Relaxed point defects in MgZnSe2 (Pmn21)

Each is one defect in a periodic cell, named by the atoms that it adds and removes. Nearby atoms may have rearranged, and its site needn't be the most stable one. Unless it was free, the lattice is the bulk crystal's, which may come from another functional.

Cu in place of one Zn atom (CuMg12Se24Zn11, atomic moments summing to 0.8 μB), relaxed in HSE06:
48
Lattice="0 8.203 -5.7825 0 8.203 5.7825 12.239 0 0" pbc="T T T"
Se 0 7.109 -4.362
Se 4.058 7.116 -4.372
Se 8.183 7.116 -4.369
Mg 6.119 7.133 -2.892
Zn 2.035 11.337 -2.913
Zn 6.117 11.318 -2.86
Zn 10.2 11.335 -2.913
Mg 2.029 7.108 -2.832
Mg 10.211 7.11 -2.829
Se 2.026 9.304 -1.525
Se 6.116 9.277 -1.502
Se 10.205 9.306 -1.522
Se 6.121 5.065 -1.39
Se 2.03 13.276 -1.395
Se 6.12 13.272 -1.363
Se 10.209 13.276 -1.395
Se 2.056 5.037 -1.29
Se 10.186 5.037 -1.287
Mg -0.001 1.016 -0.015
Mg 4.071 1.051 0.009
Mg 8.164 1.051 0.011
Cu 0.002 5.086 0.009
Zn 4.114 5.09 0.033
Zn 8.125 5.09 0.035
Mg 4.066 9.284 -0.005
Mg 8.165 9.286 -0.002
Mg 12.236 9.335 0.004
Zn -0.001 13.294 0.019
Zn 4.063 13.294 0.018
Zn 8.177 13.295 0.019
Se 0 7.153 1.3
Se 12.235 3.123 1.428
Se 4.092 7.14 1.383
Se 8.148 7.14 1.383
Se 4.09 3.125 1.513
Se 8.144 3.125 1.514
Se 4.068 11.342 1.521
Se 8.171 11.344 1.524
Se 0 11.366 1.548
Mg 2.021 7.125 2.843
Mg 10.219 7.126 2.844
Mg 6.12 7.135 2.905
Zn 2.047 11.321 2.949
Zn 6.119 11.311 2.903
Zn 10.194 11.32 2.951
Se 2.042 9.248 4.266
Se 10.194 9.248 4.267
Se 6.118 9.276 4.287

Cu in place of one Zn atom (CuMg12Se24Zn11, charge -1), relaxed in HSE06:
48
Lattice="0 8.203 -5.7825 0 8.203 5.7825 12.239 0 0" pbc="T T T"
Se 0 7.141 -4.402
Se 4.076 7.131 -4.393
Se 8.163 7.133 -4.394
Mg 2.029 7.098 -2.862
Mg 6.119 7.115 -2.887
Mg 10.209 7.103 -2.863
Zn 1.989 11.301 -2.886
Zn 6.118 11.317 -2.882
Zn 10.245 11.304 -2.886
Se 2.036 9.268 -1.499
Se 6.118 9.269 -1.508
Se 10.199 9.271 -1.498
Se 2.022 5.063 -1.362
Se 6.119 5.061 -1.365
Se 10.216 5.067 -1.363
Se 2.039 13.268 -1.381
Se 6.12 13.266 -1.367
Se 10.201 13.272 -1.381
Mg -0.001 1.115 0.02
Mg 4.068 1.078 0.006
Mg 8.169 1.08 0.005
Zn 4.036 5.082 -0.008
Zn 8.201 5.085 -0.008
Cu 12.236 5.088 0.011
Mg 12.238 9.247 0.039
Mg 4.072 9.252 0.004
Mg 8.164 9.255 0.005
Zn 0 13.295 0.024
Zn 4.063 13.291 0.019
Zn 8.177 13.292 0.018
Se 0.001 7.119 1.375
Se 4.081 7.117 1.399
Se 8.159 7.12 1.399
Se 4.07 3.135 1.525
Se 8.165 3.137 1.524
Se 12.236 3.16 1.502
Se -0.001 11.342 1.516
Se 4.082 11.327 1.504
Se 8.156 11.329 1.505
Mg 1.999 7.136 2.875
Mg 6.12 7.127 2.899
Mg 10.241 7.14 2.875
Zn 6.118 11.326 2.904
Zn 2.047 11.353 2.932
Zn 10.191 11.357 2.932
Se 2.041 9.279 4.275
Se 6.119 9.28 4.28
Se 10.197 9.282 4.275

Cu in place of one Zn atom (CuMg12Se24Zn11, charge +1, atomic moments summing to 1.5 μB), relaxed in HSE06:
48
Lattice="0 8.203 -5.7825 0 8.203 5.7825 12.239 0 0" pbc="T T T"
Se 0.003 7.117 -4.376
Se 4.043 7.101 -4.351
Se 8.163 7.121 -4.374
Mg 6.111 7.144 -2.883
Mg 10.205 7.167 -2.882
Zn 2.091 11.321 -2.869
Zn 6.13 11.328 -2.857
Zn 10.184 11.382 -2.907
Mg 2.007 7.09 -2.832
Se 2.027 9.276 -1.514
Se 6.134 9.292 -1.503
Se 10.215 9.334 -1.546
Se 6.118 5.065 -1.385
Se 2.036 13.26 -1.379
Se 6.117 13.278 -1.372
Se 10.204 13.289 -1.377
Se 2.013 4.948 -1.309
Se 10.215 5.088 -1.309
Mg 0.023 1.028 -0.02
Mg 4.073 1.021 0.004
Mg 8.146 1.057 0.011
Cu 0.011 5.102 0.014
Mg 4.088 9.284 -0.009
Mg 8.178 9.321 -0.002
Mg 12.225 9.317 -0.01
Zn 0.001 13.295 0.018
Zn 4.077 13.298 0.024
Zn 8.164 13.305 0.021
Zn 4.107 5.061 0.052
Zn 8.124 5.117 0.058
Se 12.158 7.109 1.318
Se 4.06 7.124 1.359
Se 8.143 7.17 1.374
Se 4.098 3.099 1.508
Se 8.156 3.141 1.5
Se 0.042 3.162 1.45
Se 4.089 11.34 1.513
Se 0.009 11.351 1.529
Se 8.188 11.375 1.551
Mg 2.013 7.076 2.846
Mg 6.1 7.134 2.89
Mg 10.156 7.152 2.907
Zn 2.064 11.25 2.896
Zn 6.124 11.306 2.914
Zn 10.235 11.313 2.941
Se 2.044 9.213 4.245
Se 6.112 9.268 4.278
Se 10.198 9.284 4.297

Cu in place of one Zn atom (CuMg12Se24Zn11, charge +3), relaxed in HSE06:
48
Lattice="0 8.203 -5.7825 0 8.203 5.7825 12.239 0 0" pbc="T T T"
Se 8.096 7.124 -4.474
Se 12.207 7.093 -4.394
Se 3.948 7.056 -4.278
Mg 10.115 7.227 -3.018
Mg 6.094 7.14 -2.937
Zn 6.164 11.313 -2.867
Zn 10.096 11.315 -2.859
Zn 2.159 11.373 -2.857
Mg 1.883 7.285 -2.822
Se 10.09 5.092 -1.561
Se 6.212 9.264 -1.574
Se 6.185 5.054 -1.452
Se 10.22 9.269 -1.55
Se 2.129 9.366 -1.466
Se 10.214 13.233 -1.375
Se 2.052 13.278 -1.379
Se 6.105 13.269 -1.403
Mg 8.2 1.044 -0.074
Se 1.04 5.841 -0.121
Mg 4.239 9.318 -0.058
Mg 0.012 9.539 -0.144
Mg 0.013 0.97 -0.043
Cu 11.519 4.325 -0.011
Zn 8.153 5.083 0.019
Mg 8.191 9.281 -0.024
Zn 0.018 13.315 -0.025
Zn 4.086 13.327 0.008
Zn 8.139 13.288 -0.015
Mg 4.163 0.963 0.067
Zn 4.606 5.074 0.322
Se 8.201 7.122 1.325
Se 4.119 7.167 1.335
Se 8.167 3.114 1.445
Se 0.158 7.398 1.381
Se 4.114 3.082 1.495
Se 8.139 11.335 1.479
Se 0.015 11.419 1.549
Se 4.164 11.354 1.483
Se 0.025 2.96 1.62
Zn 2.112 10.836 2.532
Zn 10.151 11.23 2.83
Mg 10.137 7.033 2.892
Mg 6.194 7.126 2.888
Zn 6.154 11.241 2.932
Mg 2.216 7.146 2.997
Se 10.268 9.218 4.189
Se 6.128 9.233 4.275
Se 2.107 9.297 4.335

Cu in place of one Zn atom (CuMg12Se24Zn11, charge +2, atomic moments summing to 0.8 μB), loosely relaxed in HSE06:
48
Lattice="0 8.203 -5.7825 0 8.203 5.7825 12.239 0 0" pbc="T T T"
Se 8.101 7.114 -4.45
Se 12.2 7.101 -4.385
Se 3.911 7.093 -4.266
Mg 10.122 7.148 -2.963
Mg 6.072 7.138 -2.941
Zn 6.153 11.316 -2.871
Zn 10.123 11.266 -2.863
Zn 2.105 11.403 -2.885
Mg 1.844 7.257 -2.742
Se 6.175 9.264 -1.568
Se 10.005 5.028 -1.541
Se 10.191 9.233 -1.519
Se 2.13 9.409 -1.489
Se 6.066 5.072 -1.423
Se 10.218 13.213 -1.39
Se 2.046 13.309 -1.381
Se 6.107 13.258 -1.371
Se 1.293 5.837 -0.366
Mg 0.022 9.498 -0.151
Mg 8.243 1.028 -0.062
Cu 11.655 4.442 -0.077
Mg 12.215 1.004 -0.008
Zn 8.078 5.048 0.004
Mg 8.159 9.233 -0.013
Mg 4.199 9.34 -0.045
Zn 0.011 13.327 -0.017
Zn 8.157 13.277 0.001
Zn 4.069 13.359 0.023
Mg 4.138 1.011 0.084
Zn 4.431 5.168 0.33
Se 0.336 7.292 1.236
Se 8.241 7.078 1.342
Se 4.241 7.26 1.443
Se 4.096 3.133 1.51
Se 8.158 3.092 1.464
Se 8.106 11.302 1.467
Se 4.129 11.379 1.498
Se 12.211 11.399 1.53
Se 0.003 2.995 1.601
Zn 2.065 10.838 2.529
Mg 10.288 6.959 2.776
Zn 10.106 11.21 2.851
Zn 6.132 11.262 2.946
Mg 6.288 7.138 2.961
Mg 2.259 7.177 2.99
Se 10.279 9.144 4.14
Se 6.14 9.266 4.324
Se 2.078 9.315 4.352
